Relaxed surfaces of TmPt4 (Imma)

Miller indices refer to the conventional cell with roughly a = 4.3 Å, b = 5.7 Å, c = 14.0 Å. A slab's termination, or an adsorbate's site, needn't be the most stable one. Unless it was free, the lattice is the bulk crystal's, which may come from another functional.

A (121) slab with OH added as an adsorbate (1 H, 1 O, 32 Pt and 8 Tm atoms), relaxed in r2SCAN with the first 20 atoms held:
42
Lattice="7.8125 0 0 -3.4585 9.2126 0 0 0 23.289" pbc="T T F"
Tm 6.529 1.702 6.61
Pt -1.198 4.61 6.604
Pt 0.791 8.962 6.699
Pt 0.993 6.261 6.809
Pt -1.947 7.093 6.908
Pt 3.364 8.054 6.949
Pt 1.163 3.449 6.988
Pt 1.307 0.541 7.093
Tm 3.724 5.131 7.157
Pt 3.451 2.147 7.354
Pt 5.474 3.173 8.705
Pt -0.143 7.795 8.841
Pt 5.579 0.398 9.005
Tm -0.076 4.982 9.049
Pt 0.093 2.068 9.175
Pt 2.314 6.681 9.304
Tm -3.067 8.281 9.364
Pt 2.582 3.775 9.476
Pt 2.532 0.972 9.639
Pt 4.675 5.444 9.826
Pt 4.516 2.033 10.974
Pt -1.133 6.508 11.146
Pt -1.166 3.661 11.312
Tm 0.959 8.412 11.438
Pt 6.85 0.798 11.458
Pt 1.28 5.337 11.618
Pt 3.554 7.059 11.777
Tm 1.556 2.464 11.893
Pt 3.753 4.307 12.008
Pt -2.008 8.882 11.952
Pt 5.758 5.36 13.372
Pt 0.203 6.77 13.724
Tm 5.144 2.416 13.769
Pt 0.099 3.918 13.841
Pt 3.245 0.171 13.934
Pt 2.307 8.57 13.869
Pt 0.076 1.146 13.98
Pt 4.822 7.689 14.084
Tm 2.773 5.402 14.238
Pt 2.147 2.48 14.671
O 3.936 3.676 15.327
H 4.069 3.587 16.278

A (105) slab with OH added as an adsorbate (1 H, 1 O, 64 Pt and 16 Tm atoms), relaxed in r2SCAN with the first 40 atoms held:
82
Lattice="11.3552 0 0 -2.8388 12.6638 0 0 0 22.423" pbc="T T F"
Pt -0.031 10.59 6.325
Pt 2.87 10.59 6.325
Pt 5.647 10.59 6.325
Pt 8.547 10.59 6.325
Tm 4.258 3.025 6.44
Tm 9.936 3.025 6.44
Pt 0.047 0.612 6.483
Pt 2.791 0.612 6.483
Pt 5.725 0.612 6.483
Pt 8.469 0.612 6.483
Tm 1.419 8.144 6.507
Tm 7.097 8.144 6.507
Pt 1.419 3.109 6.572
Pt 7.097 3.109 6.572
Pt 0.034 5.476 6.589
Pt 2.805 5.476 6.589
Pt 5.712 5.476 6.589
Pt 8.482 5.476 6.589
Pt -1.419 8.239 6.642
Pt 4.258 8.239 6.642
Tm 1.419 12.174 8.633
Tm 7.097 12.174 8.633
Pt -0.063 7.114 8.726
Pt 2.902 7.114 8.726
Pt 5.614 7.114 8.726
Pt 8.58 7.114 8.726
Pt -0.005 2.047 8.811
Pt 2.844 2.047 8.811
Pt 5.673 2.047 8.811
Pt 8.521 2.047 8.811
Pt -0.086 9.784 8.809
Pt 2.925 9.784 8.809
Pt 5.591 9.784 8.809
Pt 8.603 9.784 8.809
Pt -1.419 12.243 8.793
Pt 4.258 12.243 8.793
Pt 4.258 4.606 8.954
Pt 9.936 4.606 8.954
Tm 1.419 4.657 8.962
Tm 7.097 4.657 8.962
Tm 1.422 8.602 10.953
Pt 4.26 8.65 10.96
Tm 7.099 8.605 10.954
Pt -1.418 8.673 10.975
Pt -0.072 3.484 11.115
Pt 2.915 3.479 11.115
Pt 5.582 3.486 11.116
Pt 8.616 3.489 11.116
Pt -0.006 11.212 11.112
Pt 2.853 11.214 11.107
Pt 5.666 11.214 11.108
Pt 8.526 11.216 11.112
Pt 4.238 1.024 11.178
Pt 9.959 1.027 11.177
Tm 7.098 1.113 11.249
Pt 2.904 6.149 11.19
Pt -0.064 6.158 11.197
Pt 5.618 6.156 11.189
Pt 8.583 6.162 11.192
Tm 1.42 1.09 11.279
Pt 4.263 5.08 13.292
Pt 9.93 5.084 13.297
Pt 0.019 7.817 13.333
Pt 2.801 7.781 13.336
Pt 5.722 7.777 13.34
Pt 8.496 7.812 13.333
Pt 1.436 10.157 13.321
Pt 7.083 10.155 13.321
Pt 5.722 0.004 13.419
Pt 8.468 0.002 13.419
Pt 3.038 0.085 13.414
Pt 11.152 0.089 13.413
Tm 7.1 5.136 13.408
Tm 1.418 5.163 13.424
Tm 4.259 10.207 13.491
Tm -1.422 10.292 13.545
Pt 5.657 2.709 13.607
Pt 8.543 2.708 13.606
Pt -0.051 2.754 13.614
Pt 2.892 2.751 13.613
O -1.418 12.013 14.879
H -1.418 12.554 15.671

A (105) slab with OH added as an adsorbate (1 H, 1 O, 64 Pt and 16 Tm atoms), relaxed in r2SCAN with the first 40 atoms held:
82
Lattice="11.3552 0 0 -2.8388 12.6638 0 0 0 22.423" pbc="T T F"
Pt -0.031 10.59 6.325
Pt 2.87 10.59 6.325
Pt 5.647 10.59 6.325
Pt 8.547 10.59 6.325
Tm 4.258 3.025 6.44
Tm 9.936 3.025 6.44
Pt 0.047 0.612 6.483
Pt 2.791 0.612 6.483
Pt 5.725 0.612 6.483
Pt 8.469 0.612 6.483
Tm 1.419 8.144 6.507
Tm 7.097 8.144 6.507
Pt 1.419 3.109 6.572
Pt 7.097 3.109 6.572
Pt 0.034 5.476 6.589
Pt 2.805 5.476 6.589
Pt 5.712 5.476 6.589
Pt 8.482 5.476 6.589
Pt -1.419 8.239 6.642
Pt 4.258 8.239 6.642
Tm 1.419 12.174 8.633
Tm 7.097 12.174 8.633
Pt -0.063 7.114 8.726
Pt 2.902 7.114 8.726
Pt 5.614 7.114 8.726
Pt 8.58 7.114 8.726
Pt -0.005 2.047 8.811
Pt 2.844 2.047 8.811
Pt 5.673 2.047 8.811
Pt 8.521 2.047 8.811
Pt -0.086 9.784 8.809
Pt 2.925 9.784 8.809
Pt 5.591 9.784 8.809
Pt 8.603 9.784 8.809
Pt -1.419 12.243 8.793
Pt 4.258 12.243 8.793
Pt 4.258 4.606 8.954
Pt 9.936 4.606 8.954
Tm 1.419 4.657 8.962
Tm 7.097 4.657 8.962
Tm 1.416 8.6 10.944
Pt -1.426 8.649 10.959
Tm 7.093 8.607 10.955
Pt 4.252 8.681 10.984
Pt 9.94 1.029 11.107
Pt -0.087 3.487 11.114
Pt 2.947 3.482 11.113
Pt 5.611 3.485 11.116
Pt 8.598 3.482 11.115
Pt -0.015 11.216 11.109
Pt 2.85 11.22 11.108
Pt 5.666 11.214 11.122
Pt 8.527 11.214 11.107
Pt 4.301 1.024 11.212
Pt -0.062 6.15 11.189
Pt 2.905 6.155 11.191
Pt 5.611 6.161 11.198
Pt 8.579 6.154 11.194
Tm 1.425 1.111 11.253
Tm 7.105 1.09 11.291
Pt 4.255 5.065 13.29
Pt 9.942 5.065 13.287
Pt 0.032 7.771 13.334
Pt 2.816 7.817 13.321
Pt 5.685 7.82 13.332
Pt 8.46 7.786 13.338
Pt 1.379 10.143 13.294
Pt 7.09 10.165 13.338
Pt 5.48 0.051 13.43
Pt 8.728 0.08 13.391
Tm 1.425 5.135 13.411
Tm 7.093 5.157 13.421
Pt -2.81 12.657 13.429
Pt -0.069 12.662 13.425
Tm -1.435 10.2 13.493
Pt -0.018 2.701 13.603
Pt 2.865 2.698 13.603
Pt 5.638 2.735 13.612
Pt 8.572 2.725 13.606
Tm 4.241 10.327 13.612
O 3.658 11.778 15.097
H 3.984 12.43 15.723

A (105) slab with OH added as an adsorbate (1 H, 1 O, 64 Pt and 16 Tm atoms), relaxed in r2SCAN with the first 40 atoms held:
82
Lattice="11.3552 0 0 -2.8388 12.6638 0 0 0 22.423" pbc="T T F"
Pt -0.031 10.59 6.325
Pt 2.87 10.59 6.325
Pt 5.647 10.59 6.325
Pt 8.547 10.59 6.325
Tm 4.258 3.025 6.44
Tm 9.936 3.025 6.44
Pt 0.047 0.612 6.483
Pt 2.791 0.612 6.483
Pt 5.725 0.612 6.483
Pt 8.469 0.612 6.483
Tm 1.419 8.144 6.507
Tm 7.097 8.144 6.507
Pt 1.419 3.109 6.572
Pt 7.097 3.109 6.572
Pt 0.034 5.476 6.589
Pt 2.805 5.476 6.589
Pt 5.712 5.476 6.589
Pt 8.482 5.476 6.589
Pt -1.419 8.239 6.642
Pt 4.258 8.239 6.642
Tm 1.419 12.174 8.633
Tm 7.097 12.174 8.633
Pt -0.063 7.114 8.726
Pt 2.902 7.114 8.726
Pt 5.614 7.114 8.726
Pt 8.58 7.114 8.726
Pt -0.005 2.047 8.811
Pt 2.844 2.047 8.811
Pt 5.673 2.047 8.811
Pt 8.521 2.047 8.811
Pt -0.086 9.784 8.809
Pt 2.925 9.784 8.809
Pt 5.591 9.784 8.809
Pt 8.603 9.784 8.809
Pt -1.419 12.243 8.793
Pt 4.258 12.243 8.793
Pt 4.258 4.606 8.954
Pt 9.936 4.606 8.954
Tm 1.419 4.657 8.962
Tm 7.097 4.657 8.962
Tm 1.42 8.603 10.938
Tm 7.101 8.601 10.936
Pt -1.417 8.683 10.992
Pt 4.26 8.663 10.969
Pt 4.259 1.018 11.122
Pt 9.937 1.019 11.121
Pt -0.089 3.481 11.115
Pt 2.934 3.48 11.115
Pt 5.597 3.477 11.114
Pt 8.604 3.476 11.114
Pt -0.026 11.205 11.125
Pt 2.842 11.221 11.107
Pt 5.676 11.22 11.107
Pt 8.544 11.207 11.124
Pt 2.902 6.149 11.196
Pt 5.614 6.148 11.196
Pt 8.585 6.148 11.192
Pt -0.063 6.152 11.196
Tm 1.419 1.1 11.266
Tm 7.097 1.09 11.293
Pt 4.259 5.038 13.282
Pt 9.934 5.033 13.28
Pt 0.021 7.817 13.305
Pt 2.802 7.81 13.315
Pt 5.716 7.811 13.316
Pt 8.498 7.819 13.302
Pt 1.401 10.172 13.308
Pt 7.119 10.172 13.306
Pt 5.609 0.005 13.433
Pt 8.578 0.001 13.433
Tm 1.417 5.115 13.404
Tm 7.101 5.134 13.408
Pt 0.019 12.656 13.406
Pt 8.491 12.657 13.407
Tm 4.257 10.261 13.479
Pt -0.044 2.676 13.598
Pt 2.882 2.677 13.596
Pt 5.648 2.688 13.605
Pt 8.545 2.684 13.603
Tm -1.42 10.239 14.081
O -1.415 10.284 16.043
H -1.412 10.286 16.996

A (121) slab with C added as an adsorbate (1 C, 32 Pt and 8 Tm atoms), relaxed in r2SCAN with the first 20 atoms held:
41
Lattice="7.8125 0 0 -3.4585 9.2126 0 0 0 23.289" pbc="T T F"
Tm 6.529 1.702 6.61
Pt -1.198 4.61 6.604
Pt 0.791 8.962 6.699
Pt 0.993 6.261 6.809
Pt -1.947 7.093 6.908
Pt 3.364 8.054 6.949
Pt 1.163 3.449 6.988
Pt 1.307 0.541 7.093
Tm 3.724 5.131 7.157
Pt 3.451 2.147 7.354
Pt 5.474 3.173 8.705
Pt -0.143 7.795 8.841
Pt 5.579 0.398 9.005
Tm -0.076 4.982 9.049
Pt 0.093 2.068 9.175
Pt 2.314 6.681 9.304
Tm -3.067 8.281 9.364
Pt 2.582 3.775 9.476
Pt 2.532 0.972 9.639
Pt 4.675 5.444 9.826
Pt 4.522 2.034 10.969
Pt -1.166 6.528 11.171
Pt -1.21 3.729 11.309
Pt 6.883 0.82 11.49
Tm 0.996 8.419 11.471
Pt 1.276 5.47 11.62
Tm 1.44 2.544 11.736
Pt 3.622 7.118 11.796
Pt -1.9 8.941 11.929
Pt 3.674 4.31 12.016
Pt 5.613 5.184 13.519
Tm 5.509 2.393 13.637
Pt 0.232 4.003 13.837
Pt -0.085 6.715 13.751
Pt 2.724 8.807 13.901
Pt 3.288 0.366 14.036
Pt 0.578 1.253 14.029
Pt -2.686 7.714 14.099
Pt 2.662 2.933 14.194
Tm 2.697 5.812 14.156
C 1.037 8.108 14.39

A (121) slab with C added as an adsorbate (1 C, 32 Pt and 8 Tm atoms), relaxed in r2SCAN with the first 20 atoms held:
41
Lattice="7.8125 0 0 -3.4585 9.2126 0 0 0 23.289" pbc="T T F"
Tm 6.529 1.702 6.61
Pt -1.198 4.61 6.604
Pt 0.791 8.962 6.699
Pt 0.993 6.261 6.809
Pt -1.947 7.093 6.908
Pt 3.364 8.054 6.949
Pt 1.163 3.449 6.988
Pt 1.307 0.541 7.093
Tm 3.724 5.131 7.157
Pt 3.451 2.147 7.354
Pt 5.474 3.173 8.705
Pt -0.143 7.795 8.841
Pt 5.579 0.398 9.005
Tm -0.076 4.982 9.049
Pt 0.093 2.068 9.175
Pt 2.314 6.681 9.304
Tm -3.067 8.281 9.364
Pt 2.582 3.775 9.476
Pt 2.532 0.972 9.639
Pt 4.675 5.444 9.826
Pt 4.521 2.062 10.966
Pt -1.155 6.548 11.127
Pt -1.179 3.73 11.317
Tm 1.006 8.436 11.392
Pt 6.893 0.842 11.476
Pt 1.268 5.433 11.609
Tm 1.446 2.51 11.774
Pt 3.609 7.103 11.78
Pt -1.96 8.907 11.975
Pt 3.661 4.294 12.087
Pt 5.663 5.394 13.353
Tm 5.489 2.421 13.618
Pt 3.385 0.571 13.736
Pt -0.024 7.119 13.666
Pt 2.339 8.688 13.85
Pt 0.134 4.328 13.873
Pt 0.253 1.068 14.034
Tm 2.624 5.905 14.164
Pt 4.893 7.673 14.179
Pt 2.494 2.982 14.295
C 0.605 2.754 14.807

A (105) slab with C added as an adsorbate (1 C, 64 Pt and 16 Tm atoms), relaxed in r2SCAN with the first 40 atoms held:
81
Lattice="11.3552 0 0 -2.8388 12.6638 0 0 0 22.423" pbc="T T F"
Pt -0.031 10.59 6.325
Pt 2.87 10.59 6.325
Pt 5.647 10.59 6.325
Pt 8.547 10.59 6.325
Tm 4.258 3.025 6.44
Tm 9.936 3.025 6.44
Pt 0.047 0.612 6.483
Pt 2.791 0.612 6.483
Pt 5.725 0.612 6.483
Pt 8.469 0.612 6.483
Tm 1.419 8.144 6.507
Tm 7.097 8.144 6.507
Pt 1.419 3.109 6.572
Pt 7.097 3.109 6.572
Pt 0.034 5.476 6.589
Pt 2.805 5.476 6.589
Pt 5.712 5.476 6.589
Pt 8.482 5.476 6.589
Pt -1.419 8.239 6.642
Pt 4.258 8.239 6.642
Tm 1.419 12.174 8.633
Tm 7.097 12.174 8.633
Pt -0.063 7.114 8.726
Pt 2.902 7.114 8.726
Pt 5.614 7.114 8.726
Pt 8.58 7.114 8.726
Pt -0.005 2.047 8.811
Pt 2.844 2.047 8.811
Pt 5.673 2.047 8.811
Pt 8.521 2.047 8.811
Pt -0.086 9.784 8.809
Pt 2.925 9.784 8.809
Pt 5.591 9.784 8.809
Pt 8.603 9.784 8.809
Pt -1.419 12.243 8.793
Pt 4.258 12.243 8.793
Pt 4.258 4.606 8.954
Pt 9.936 4.606 8.954
Tm 1.419 4.657 8.962
Tm 7.097 4.657 8.962
Pt -1.421 8.642 10.962
Tm 1.423 8.597 10.956
Tm 7.099 8.588 10.953
Pt 4.263 8.658 10.971
Pt 4.247 1.01 11.133
Pt 9.952 1.008 11.135
Pt -0.071 3.472 11.127
Pt 2.917 3.476 11.128
Pt 5.59 3.454 11.12
Pt 8.612 3.45 11.119
Pt -0.004 11.203 11.125
Pt 2.842 11.207 11.116
Pt 5.677 11.205 11.116
Pt 8.524 11.202 11.125
Tm 1.422 1.075 11.21
Pt -0.062 6.143 11.179
Pt 5.619 6.133 11.186
Pt 8.585 6.126 11.18
Pt 2.913 6.151 11.183
Tm 7.098 1.07 11.297
Pt 4.246 5.032 13.277
Pt 9.961 5.04 13.279
Pt 8.462 7.737 13.329
Pt 0.045 7.753 13.336
Pt 2.823 7.783 13.336
Pt 5.705 7.769 13.328
Pt 7.109 10.124 13.348
Tm 7.099 5.06 13.385
Tm 1.429 5.182 13.405
Pt 1.408 10.131 13.352
Pt 2.761 12.647 13.442
Pt 5.759 12.645 13.441
Tm -1.424 10.135 13.476
Tm 4.259 10.247 13.481
Pt 0.031 12.627 13.48
Pt 8.487 12.63 13.479
Pt 5.601 2.653 13.608
Pt 8.605 2.654 13.605
Pt -0.039 2.692 13.688
Pt 2.888 2.687 13.687
C 1.421 1.317 13.931

A (105) slab with C added as an adsorbate (1 C, 64 Pt and 16 Tm atoms), relaxed in r2SCAN with the first 40 atoms held:
81
Lattice="11.3552 0 0 -2.8388 12.6638 0 0 0 22.423" pbc="T T F"
Pt -0.031 10.59 6.325
Pt 2.87 10.59 6.325
Pt 5.647 10.59 6.325
Pt 8.547 10.59 6.325
Tm 4.258 3.025 6.44
Tm 9.936 3.025 6.44
Pt 0.047 0.612 6.483
Pt 2.791 0.612 6.483
Pt 5.725 0.612 6.483
Pt 8.469 0.612 6.483
Tm 1.419 8.144 6.507
Tm 7.097 8.144 6.507
Pt 1.419 3.109 6.572
Pt 7.097 3.109 6.572
Pt 0.034 5.476 6.589
Pt 2.805 5.476 6.589
Pt 5.712 5.476 6.589
Pt 8.482 5.476 6.589
Pt -1.419 8.239 6.642
Pt 4.258 8.239 6.642
Tm 1.419 12.174 8.633
Tm 7.097 12.174 8.633
Pt -0.063 7.114 8.726
Pt 2.902 7.114 8.726
Pt 5.614 7.114 8.726
Pt 8.58 7.114 8.726
Pt -0.005 2.047 8.811
Pt 2.844 2.047 8.811
Pt 5.673 2.047 8.811
Pt 8.521 2.047 8.811
Pt -0.086 9.784 8.809
Pt 2.925 9.784 8.809
Pt 5.591 9.784 8.809
Pt 8.603 9.784 8.809
Pt -1.419 12.243 8.793
Pt 4.258 12.243 8.793
Pt 4.258 4.606 8.954
Pt 9.936 4.606 8.954
Tm 1.419 4.657 8.962
Tm 7.097 4.657 8.962
Pt -1.423 8.633 10.964
Tm 1.398 8.598 11.002
Tm 7.081 8.605 10.96
Pt 4.232 8.657 10.974
Pt 4.268 1.02 11.143
Pt 9.952 1.009 11.129
Pt -0.087 3.449 11.117
Pt 2.931 3.476 11.122
Pt 5.594 3.48 11.115
Pt 8.6 3.48 11.113
Pt 0.001 11.19 11.122
Pt 2.846 11.211 11.115
Pt 5.681 11.213 11.105
Pt 8.53 11.2 11.11
Pt -0.072 6.12 11.162
Pt 2.874 6.168 11.2
Pt 5.592 6.155 11.194
Pt 8.557 6.163 11.202
Tm 1.429 1.08 11.291
Tm 7.114 1.096 11.258
Pt 9.889 4.935 13.245
Tm 1.384 4.932 13.339
Pt 4.219 5.091 13.311
Pt 5.662 7.812 13.349
Pt 8.602 0.009 13.435
Pt 5.713 0.104 13.439
Tm 7.063 5.157 13.422
Pt -0.293 7.468 13.444
Pt 2.83 7.698 13.436
Pt 8.379 7.79 13.382
Tm -1.425 10.219 13.442
Pt 7.105 10.161 13.361
Pt 1.478 10.377 13.416
Pt 2.889 0.021 13.455
Tm 4.327 10.3 13.454
Pt 8.491 12.609 13.45
Pt -0.123 2.584 13.602
Pt 2.921 2.652 13.613
Pt 8.451 2.66 13.604
Pt 5.633 2.76 13.623
C 1.159 8.57 13.905

A (011) slab (48 Pt and 12 Tm atoms), relaxed in r2SCAN:
60
Lattice="7.8125 0 0 -2.2911 8.1454 0 0 0 31.0728" pbc="T T F"
Pt 4.569 7.883 7.892
Pt 2.016 7.168 8.206
Pt -1.191 6.184 8.529
Pt 0.135 2.23 8.587
Pt 2.166 0.449 8.746
Pt 1.013 4.791 8.818
Pt 2.904 2.965 8.915
Tm 5.213 1.403 9.479
Tm 3.977 5.571 9.48
Pt 6.612 4.04 10.18
Pt 5.516 8.132 10.343
Tm 0.268 6.659 10.87
Tm 1.268 2.568 11.042
Pt 4.291 3.411 11.33
Pt 3.181 7.475 11.49
Pt 3.541 0.996 12.042
Pt 6.466 1.836 12.086
Pt 2.398 5.065 12.074
Pt 5.388 5.887 12.053
Pt 1.089 0.281 12.86
Pt -0.081 4.394 12.86
Pt 2.309 2.844 13.699
Pt 1.157 6.92 13.675
Pt 5.284 3.694 13.814
Pt 4.197 7.767 13.919
Pt 4.492 1.266 14.545
Pt 3.336 5.332 14.56
Tm -0.312 2.137 14.726
Tm -1.447 6.159 14.732
Pt 2.057 0.565 15.517
Pt 0.923 4.668 15.556
Tm 3.292 3.097 16.347
Tm 2.137 7.22 16.341
Pt 6.302 3.967 16.528
Pt 5.166 8.047 16.513
Pt 4.305 5.611 17.154
Pt 5.509 1.539 17.259
Pt 0.672 2.39 17.373
Pt -0.468 6.459 17.398
Pt 3.061 0.84 18.212
Pt 1.892 4.952 18.213
Pt 0.582 0.168 18.998
Pt 4.327 3.397 18.987
Pt -0.56 4.237 19.031
Pt 3.114 7.491 19.02
Pt 5.321 5.904 19.583
Pt 6.503 1.822 19.743
Tm 1.712 2.666 20.031
Tm 0.422 6.72 20.203
Pt 2.986 5.246 20.73
Pt 4.181 1.193 20.892
Tm 5.58 3.83 21.594
Tm 4.525 7.808 21.592
Pt 0.076 2.269 22.158
Pt 1.968 0.443 22.255
Pt 0.814 4.784 22.326
Pt 2.845 3.003 22.486
Pt 1.88 7.195 22.544
Pt -1.327 6.211 22.867
Pt 3.933 5.495 23.18

A (111) slab (56 Pt and 14 Tm atoms), relaxed in r2SCAN:
70
Lattice="7.0805 0 0 2.5279 14.3359 0 0 0 27.527" pbc="T T F"
Pt 6.274 8.135 8.003
Pt 7.065 2.627 8.338
Pt 8.364 9.738 8.489
Tm 6.176 5.344 8.576
Pt 0.131 0.094 9.016
Pt 1.466 7.009 9.008
Pt 1.726 4.386 9.087
Pt 2.391 1.635 9.331
Tm 3.767 8.683 9.251
Pt 2.449 11.819 9.409
Pt 4.719 3.06 9.641
Pt 6.054 10.231 9.796
Tm 5.017 13.059 9.845
Pt 3.738 5.881 9.991
Pt 4.822 0.482 10.424
Pt 6.074 7.454 10.581
Tm 7.238 2.204 11.014
Pt 8.532 8.974 11.047
Pt 7.403 12.182 10.973
Pt 5.827 4.821 11.309
Pt 2.732 3.446 11.387
Pt 3.709 10.554 11.369
Pt 2.681 13.59 11.571
Tm 1.339 6.092 11.656
Pt 2.581 0.83 12.081
Pt 3.811 7.934 12.184
Tm 6.194 9.575 12.508
Pt 5.062 12.516 12.578
Pt 4.933 2.434 12.718
Pt 3.742 5.331 12.91
Pt 8.673 10.943 12.978
Pt 7.201 3.879 13.34
Pt 6.17 6.721 13.345
Tm 7.492 13.907 13.253
Pt 0.252 1.204 13.764
Pt 1.516 8.372 13.764
Pt 3.942 10.023 14.182
Pt 2.911 12.865 14.187
Tm 2.62 2.837 14.274
Pt 1.439 5.801 14.549
Pt 6.37 11.414 14.617
Pt 5.178 14.31 14.809
Pt 5.049 4.228 14.949
Tm 3.917 7.169 15.019
Pt 6.301 8.81 15.343
Pt 5.003 1.578 15.446
Tm 8.773 10.652 15.871
Pt 7.431 3.155 15.956
Pt 7.38 13.298 16.14
Pt 6.403 6.19 16.158
Pt 4.285 11.923 16.218
Tm 0.346 0.204 16.513
Pt 1.58 7.77 16.48
Pt 2.708 4.563 16.554
Pt 4.037 9.29 16.946
Pt 2.762 1.926 17.104
Pt 6.374 10.863 17.536
Tm 5.095 3.685 17.682
Pt 4.058 6.514 17.732
Pt 5.393 13.684 17.886
Pt 7.662 4.926 18.118
Pt 5.193 0.773 18.196
Tm 6.345 8.061 18.276
Pt 8.385 12.359 18.44
Pt 7.453 2.315 18.511
Pt 8.646 9.735 18.519
Pt 1.747 7.007 19.038
Tm 3.935 11.401 18.951
Pt 3.047 14.117 19.189
Pt 3.838 8.609 19.524

A (107) slab (48 Pt and 12 Tm atoms), relaxed in r2SCAN:
60
Lattice="5.6776 0 0 -2.8388 16.3635 0 0 0 25.5904" pbc="T T F"
Pt -0.025 4.908 7.69
Pt 2.863 4.908 7.69
Tm 1.419 7.297 7.976
Pt 4.258 7.365 8.046
Pt -0.031 9.705 8.39
Pt 2.869 9.705 8.39
Tm -1.419 12.298 8.696
Pt 1.419 12.317 8.835
Pt 0.042 14.687 8.858
Pt 2.797 14.687 8.858
Pt -0.048 0.931 9.372
Pt 2.887 0.931 9.372
Tm 1.419 3.354 9.612
Pt 4.258 3.377 9.688
Pt 0.004 5.883 10.143
Pt 2.835 5.883 10.143
Tm -1.419 8.516 10.6
Pt 1.419 8.524 10.611
Pt 0.048 10.987 10.781
Pt 2.791 10.987 10.781
Pt 0.085 13.597 11.235
Pt 2.753 13.597 11.235
Tm -1.419 15.964 11.388
Pt 1.419 16.002 11.546
Pt -0.007 2.091 11.857
Pt 2.846 2.091 11.857
Pt 1.419 4.565 12.336
Tm 4.258 4.597 12.367
Pt 0.08 7.061 12.532
Pt 2.759 7.061 12.532
Pt 0.08 9.674 13.058
Pt 2.759 9.674 13.058
Tm -1.419 12.137 13.224
Pt 1.419 12.17 13.254
Pt -0.007 14.643 13.734
Pt 2.846 14.643 13.734
Pt 1.419 0.732 14.045
Tm 4.258 0.771 14.202
Pt 0.085 3.138 14.356
Pt 2.753 3.138 14.356
Pt 0.048 5.747 14.81
Pt 2.791 5.747 14.81
Tm -1.419 8.219 14.99
Pt 1.419 8.211 14.979
Pt 0.004 10.851 15.447
Pt 2.835 10.851 15.447
Pt -1.419 13.357 15.902
Tm 1.419 13.381 15.978
Pt -0.048 15.803 16.219
Pt 2.887 15.803 16.219
Pt 0.042 2.047 16.732
Pt 2.797 2.047 16.732
Pt 1.419 4.418 16.756
Tm 4.258 4.436 16.895
Pt -0.031 7.03 17.2
Pt 2.869 7.03 17.2
Pt -1.419 9.369 17.545
Tm 1.419 9.438 17.614
Pt -0.025 11.826 17.9
Pt 2.863 11.826 17.9

A (116) slab (48 Pt and 12 Tm atoms), relaxed in r2SCAN with the first 23 atoms held:
60
Lattice="7.0805 0 0 -3.0371 12.3321 0 0 0 26.5626" pbc="T T F"
Pt 1.32 3.773 11.192
Pt 3.918 11.057 11.249
Pt 3.792 8.133 11.482
Pt 3.666 5.209 11.714
Pt 2.22 0.16 11.771
Pt 3.484 2.442 12.103
Tm -0.887 9.667 12.223
Pt -1.012 6.733 12.44
Tm 5.942 3.798 12.656
Pt 1.572 11.023 12.777
Pt 5.873 0.973 13.108
Pt 1.39 8.257 13.165
Pt 1.264 5.333 13.397
Pt 1.138 2.409 13.63
Pt 3.736 9.693 13.687
Pt -2.081 11.975 14.018
Tm 3.666 6.868 14.139
Pt 3.54 3.933 14.355
Tm 3.414 0.998 14.572
Pt -0.956 8.224 14.692
Pt 0.308 10.506 15.024
Pt -1.138 5.457 15.081
Pt 5.817 2.533 15.313
Pt 4.681 1.194 7.898
Pt 0.459 5.821 8.192
Pt 1.625 10.894 8.158
Pt 1.514 8.197 8.284
Tm -0.104 2.971 8.518
Pt 3.953 12.305 8.659
Pt 2.406 4.248 8.799
Tm 3.928 9.466 8.832
Pt 3.715 6.667 9.152
Pt 2.273 1.509 9.281
Pt -0.816 10.9 9.518
Pt 4.514 3.098 9.758
Pt -0.928 8.087 9.76
Pt -1.246 5.328 10.068
Tm 4.655 0.224 10.427
Pt 1.467 9.531 10.562
Tm 1.36 6.606 10.742
Pt 0.063 1.508 10.888
Pt 2.66 11.922 15.483
Pt 1.165 6.881 15.614
Pt 2.513 9.123 15.903
Tm 1.148 4.068 16.053
Pt 1.016 1.138 16.232
Tm -2.136 10.428 16.468
Pt 3.735 5.37 16.711
Pt 3.399 2.616 17.035
Pt 5.034 7.65 17.025
Pt 0.192 12.129 17.248
Pt 0.252 9.105 17.41
Pt 5.834 4.025 17.619
Tm 5.595 1.222 17.918
Pt 0.034 6.436 17.977
Pt 2.491 10.734 18.052
Tm 2.568 7.642 18.24
Pt 0.916 2.531 18.494
Pt 2.026 4.881 18.601
Pt -2.289 12.131 18.603

A (123) slab (40 Pt and 10 Tm atoms), relaxed in r2SCAN:
50
Lattice="7.8125 0 0 -0.228 10.1872 0 0 0 26.2571" pbc="T T F"
Pt 2.439 0.194 7.849
Pt 0.448 1.875 8.295
Tm 3.324 7.974 8.378
Pt 3.679 2.796 8.51
Pt 4.684 0.342 9.101
Pt 4.655 5.586 9.12
Pt 1.371 4.071 9.3
Tm 6.241 3.184 9.618
Pt 7.301 5.838 9.563
Pt 5.849 8.07 9.578
Pt 0.986 8.755 9.725
Pt 7.087 0.331 10.066
Pt 2.227 6.36 10.305
Tm 2.229 1.295 10.402
Pt 3.483 3.888 10.994
Pt 3.343 8.911 11.144
Pt 4.863 1.311 11.738
Tm 4.938 6.414 11.727
Pt -0.001 7.331 11.72
Pt -0.037 2.018 11.952
Tm 0.937 4.646 12.224
Pt 5.826 9.059 12.168
Pt 5.828 3.775 12.29
Pt 1.038 9.771 12.583
Pt 2.427 2.161 13.129
Pt 2.313 7.255 13.129
Pt 3.588 4.738 13.674
Pt 6.838 0.547 13.967
Tm 3.689 9.863 14.033
Pt 6.612 5.45 14.089
Pt 4.891 2.304 14.305
Pt -0.009 3.011 14.519
Pt 4.627 7.178 14.537
Tm 7.5 8.095 14.53
Pt 1.283 5.598 15.113
Pt 1.371 0.434 15.263
Tm 2.625 3.027 15.855
Pt 2.398 8.15 15.952
Pt 5.579 3.992 16.192
Pt 3.639 5.755 16.532
Tm 6.426 1.138 16.639
Pt 6.589 6.439 16.68
Pt 5.137 8.671 16.694
Pt 3.483 0.251 16.957
Pt -0.03 8.924 17.137
Pt 0.17 3.98 17.156
Pt 1.175 1.527 17.747
Tm 1.302 6.535 17.879
Pt 4.406 2.447 17.962
Pt 2.415 4.128 18.408
